Relaxed structures: Cmc21 Mg2PN3(100) on P42/mnm SnO2(101)

1 cell of Mg2PN3(100) on 1 of SnO2(101), with [001] along [010]; the film is strained by +1.7% and +1.4% in the plane and −1.0% along its normal. The learned potential PET-MAD placed the film on the substrate, for up to three pairs of terminations. DFT then relaxed up to 6 Å on each side of the interface, with the rest of the substrate held and the rest of the film rigid, and the same atoms of each slab alone.

The strained slab of Cmc21 Mg2PN3(100) alone (16 Mg, 24 N and 8 P atoms), relaxed in r2SCAN+rVV10:
48
Lattice="4.7519 0 0 0 5.7317 0 0 0 30.72" pbc="T T F"
Mg 0.281 3.495 6.691
Mg 2.657 5.331 6.691
N 2.365 3.309 6.768
N 4.741 5.517 6.767
P 0.319 0.609 8.12
N 1.997 0.934 8.141
N 4.373 2.16 8.142
P 2.695 2.485 8.12
N 2.357 3.288 9.498
N 4.733 5.537 9.497
Mg 0.225 3.464 9.73
Mg 2.601 5.361 9.729
Mg 0.228 0.602 11.39
Mg 2.604 2.491 11.39
N 2.356 0.439 11.61
N 4.729 2.654 11.611
P 0.314 3.484 12.96
N 1.987 3.799 12.959
N 4.364 5.026 12.962
P 2.689 5.342 12.96
N 2.353 0.441 14.308
N 4.731 2.651 14.308
Mg 0.228 0.594 14.528
Mg 2.604 2.498 14.526
Mg 0.228 3.459 16.193
Mg 2.604 5.365 16.196
N 2.356 3.305 16.412
N 4.729 5.52 16.414
P 0.314 0.618 17.763
N 1.987 0.933 17.762
N 4.364 2.161 17.765
P 2.689 2.476 17.762
N 2.353 3.307 19.111
N 4.731 5.517 19.111
Mg 0.228 3.46 19.331
Mg 2.604 5.364 19.329
Mg 0.226 0.596 20.99
Mg 2.601 2.498 20.993
N 2.358 0.426 21.214
N 4.733 2.667 21.216
P 0.318 3.47 22.596
N 1.995 3.805 22.575
N 4.371 5.023 22.576
P 2.693 5.358 22.597
N 2.365 0.45 23.946
N 4.742 2.646 23.945
Mg 0.278 0.627 24.036
Mg 2.654 2.471 24.035
